Relaxed crystal structures

Mn2FeAl2 (I4/mmm), relaxed in r2SCAN:
{"group": "I4/mmm", "cell": {"a": 2.708, "c": 17.912}, "sites": [["Fe", "2a", 0, 0, 0], ["Al", "4e", 0, 0, 0.4003], ["Mn", "4e", 0, 0, 0.1998]]}
